Relaxed crystal structures

Mn3MoN4 (P63/mmc), relaxed in r2SCAN:
{"group": "P6_3/mmc", "cell": {"a": 2.929, "c": 20.697}, "sites": [["Mn", "2a", 0, 0, 0], ["Mn", "4f", "2/3", "1/3", 0.1163], ["Mo", "2d", "2/3", "1/3", 0.25], ["N", "4f", "1/3", "2/3", 0.0565], ["N", "4e", 0, 0, 0.1877]]}
